Relaxed structures: Pm-3n V3Sb(111) on P63/mmc Ru(0001)

1 cell of V3Sb(111) on 7 of Ru(0001), with [10-1] along [5-4-10]; the film is strained by +3.1% and +3.1% in the plane and −2.3% along its normal. The learned potential PET-MAD placed the film on the substrate, for up to three pairs of terminations. DFT then relaxed up to 6 Å on each side of the interface, with the rest of the substrate held and the rest of the film rigid, and the same atoms of each slab alone.

The interface (42 Ru, 9 Sb and 27 V atoms), relaxed in r2SCAN+rVV10:
78
Lattice="-1.3496 7.0126 0 -5.3983 -4.6751 0 0 0 38.4" pbc="T T F"
Ru -5.397 -3.118 7.254
Ru -4.048 -0.78 7.254
Ru -1.349 -0.78 7.254
Ru -5.397 1.557 7.254
Ru -2.698 1.557 7.254
Ru -4.048 3.895 7.254
Ru -1.349 3.895 7.254
Ru -5.398 -1.558 9.306
Ru -2.699 -1.558 9.306
Ru -4.049 0.779 9.306
Ru -1.349 0.78 9.306
Ru -5.398 3.117 9.306
Ru -2.699 3.117 9.306
Ru -1.349 5.455 9.306
Ru -5.399 -3.118 11.458
Ru -4.049 -0.78 11.458
Ru -1.35 -0.78 11.458
Ru -5.399 1.557 11.458
Ru -2.7 1.557 11.458
Ru -4.049 3.895 11.458
Ru -1.35 3.895 11.458
Ru -5.406 -1.556 13.585
Ru -2.704 -1.565 13.585
Ru -4.049 0.779 13.584
Ru -1.352 0.768 13.594
Ru -5.411 3.12 13.595
Ru -2.702 3.115 13.579
Ru -1.346 5.458 13.595
Ru -5.411 -3.112 15.727
Ru -4.049 -0.78 15.689
Ru -1.353 -0.794 15.727
Ru -5.39 1.56 15.726
Ru -2.704 1.599 15.683
Ru -4.011 3.875 15.684
Ru -1.386 3.869 15.683
Ru -2.758 -1.631 17.8
Ru -5.434 -1.475 17.797
Ru -3.965 0.766 17.798
Ru -1.406 0.823 17.828
Ru -5.338 3.14 17.823
Ru -1.364 5.384 17.828
Ru -2.704 3.119 18.616
V -5.559 -3.013 19.637
V -1.355 -0.959 19.636
V -5.239 1.651 19.638
Sb -4.05 -0.774 20.171
V -2.352 1.46 20.662
V -4.317 3.653 20.664
V -1.435 4.256 20.662
Sb -0.003 0.007 21.714
V -5.455 -1.943 22.183
V -2.336 -1.406 22.184
V -4.364 1.027 22.184
Sb -2.701 3.122 22.874
V -3.978 -3.445 23.613
V -1.774 0.626 23.613
V -1.002 5.176 23.613
Sb -4.051 -0.774 24.252
V -4.079 1.93 24.939
V -0.982 2.526 24.939
V -3.046 4.909 24.939
Sb -0.003 0.005 25.63
V -3.706 -2.601 26.277
V -5.807 -0.16 26.274
V -2.643 0.439 26.275
Sb -2.702 3.122 27.008
V -5.736 -2.898 27.738
V -1.373 -1.167 27.742
V -5.05 1.749 27.739
Sb -4.054 -0.772 28.2
V -2.452 1.304 29.09
V -4.408 3.815 29.081
V -1.251 4.256 29.087
Sb -0.001 0.009 29.899
V -5.393 -1.915 30.202
V -2.392 -1.352 30.2
V -4.369 0.958 30.207
Sb -2.704 3.134 31.176

The strained slab of Pm-3n V3Sb(111) alone (9 Sb and 27 V atoms), relaxed in r2SCAN+rVV10:
36
Lattice="-1.3496 7.0126 0 -5.3983 -4.6751 0 0 0 25.6" pbc="T T F"
V -5.506 -3.161 7.024
V -1.262 -0.85 7.028
V -5.384 1.669 7.027
Sb -4.051 -0.78 7.325
V -2.188 1.318 8.2
V -4.514 3.58 8.202
V -1.396 4.463 8.196
Sb 0 0.003 9.185
V -5.435 -1.945 9.487
V -2.345 -1.393 9.483
V -4.369 1.007 9.482
Sb -2.7 3.12 10.239
V -3.959 -3.429 10.993
V -1.795 0.628 10.994
V -0.993 5.148 10.994
Sb -4.048 -0.776 11.612
V -4.076 1.928 12.312
V -0.979 2.524 12.312
V -3.043 4.907 12.312
Sb -0.001 0.003 13.003
V -3.704 -2.603 13.65
V -5.804 -0.162 13.647
V -2.64 0.438 13.647
Sb -2.699 3.12 14.381
V -5.733 -2.9 15.111
V -1.37 -1.169 15.115
V -5.048 1.747 15.111
Sb -4.051 -0.773 15.572
V -2.449 1.302 16.463
V -4.406 3.813 16.454
V -1.248 4.255 16.459
Sb -5.397 -4.668 17.272
V -5.39 -1.917 17.575
V -2.389 -1.353 17.572
V -4.366 0.956 17.58
Sb -2.701 3.132 18.549

The interface (42 Ru, 9 Sb and 27 V atoms), relaxed in r2SCAN+rVV10:
78
Lattice="-1.3496 7.0126 0 -5.3983 -4.6751 0 0 0 38.4" pbc="T T F"
Ru -5.397 -3.118 7.489
Ru -4.048 -0.78 7.489
Ru -1.349 -0.78 7.489
Ru -5.397 1.557 7.489
Ru -2.698 1.557 7.489
Ru -4.048 3.895 7.489
Ru -1.349 3.895 7.489
Ru -5.398 -1.558 9.541
Ru -2.699 -1.558 9.541
Ru -4.049 0.779 9.541
Ru -1.349 0.78 9.541
Ru -5.398 3.117 9.541
Ru -2.699 3.117 9.541
Ru -1.349 5.455 9.541
Ru -5.399 -3.118 11.693
Ru -4.049 -0.78 11.693
Ru -1.35 -0.78 11.693
Ru -5.399 1.557 11.693
Ru -2.7 1.557 11.693
Ru -4.049 3.895 11.693
Ru -1.35 3.895 11.693
Ru -5.397 -1.559 13.825
Ru -2.703 -1.559 13.833
Ru -4.068 0.785 13.835
Ru -1.354 0.775 13.825
Ru -5.399 3.099 13.834
Ru -2.705 3.119 13.826
Ru -1.34 5.465 13.835
Ru -5.375 -3.14 15.922
Ru -4.018 -0.75 15.945
Ru -1.34 -0.822 15.946
Ru -2.731 1.546 15.922
Ru -4.09 3.908 15.943
Ru -1.341 3.927 15.921
Ru -5.399 1.556 16.052
Ru -5.357 -1.536 17.923
Ru -1.352 0.734 17.921
Ru -2.74 3.142 17.919
Ru -2.7 -1.56 18.181
Ru -4.023 0.797 18.19
Ru -5.425 3.132 18.18
Ru -1.347 5.42 18.189
Sb -1.355 2.339 19.95
V -4.258 -0.981 20.169
V -1.432 -0.498 20.165
V -3.773 3.827 20.169
Sb -5.403 1.562 20.686
V -4.912 -2.942 21.674
V -2.797 1.054 21.678
V -1.745 4.235 21.675
Sb -2.702 -1.554 22.355
V -5.07 -0.187 22.905
V -0.333 -0.188 22.905
V -4.053 2.724 22.904
Sb -1.352 2.342 23.637
V -4.105 -2.77 24.329
V -3.054 0.269 24.328
V -2.296 4.853 24.328
Sb -5.401 1.563 25.011
V -5.374 -1.141 25.703
V -1.008 0.554 25.702
V -3.072 2.939 25.703
Sb -2.702 -1.554 26.398
V -4.41 -3.584 27.005
V -3.603 0.942 27.003
V -1.44 4.994 27.008
Sb -1.35 2.343 27.791
V -4.391 -0.973 28.536
V -1.35 -0.377 28.531
V -3.702 3.705 28.531
Sb -5.397 1.562 28.814
V -4.999 -3.078 29.823
V -2.863 1.208 29.828
V -1.586 4.23 29.819
Sb -2.695 -1.553 30.729
V -4.947 0.083 30.961
V -4.322 2.677 30.962
V -1.496 6.605 30.963

The strained slab of Pm-3n V3Sb(111) alone (9 Sb and 27 V atoms), relaxed in r2SCAN+rVV10:
36
Lattice="-1.3496 7.0126 0 -5.3983 -4.6751 0 0 0 25.6" pbc="T T F"
Sb -1.343 2.347 7.112
V -4.171 -0.946 7.974
V -1.426 -0.578 7.978
V -3.832 3.887 7.972
Sb -5.39 1.567 8.377
V -4.944 -2.815 9.159
V -2.664 1.031 9.157
V -1.826 4.144 9.159
Sb -2.695 -1.55 10.087
V -5.053 -0.224 10.497
V -0.365 -0.173 10.496
V -4.012 2.754 10.498
Sb -1.344 2.344 11.213
V -4.116 -2.785 11.949
V -3.056 0.298 11.948
V -2.264 4.85 11.948
Sb -5.394 1.566 12.602
V -5.367 -1.138 13.294
V -1 0.558 13.293
V -3.065 2.942 13.293
Sb -2.694 -1.55 13.989
V -4.403 -3.581 14.596
V -3.595 0.946 14.594
V -1.433 4.998 14.599
Sb -1.342 2.346 15.381
V -4.384 -0.969 16.127
V -1.343 -0.374 16.122
V -3.694 3.708 16.122
Sb -5.39 1.565 16.405
V -4.992 -3.075 17.414
V -2.856 1.211 17.419
V -1.578 4.233 17.41
Sb -2.687 -1.55 18.32
V -4.939 0.086 18.552
V -4.315 2.681 18.553
V -1.488 6.609 18.554
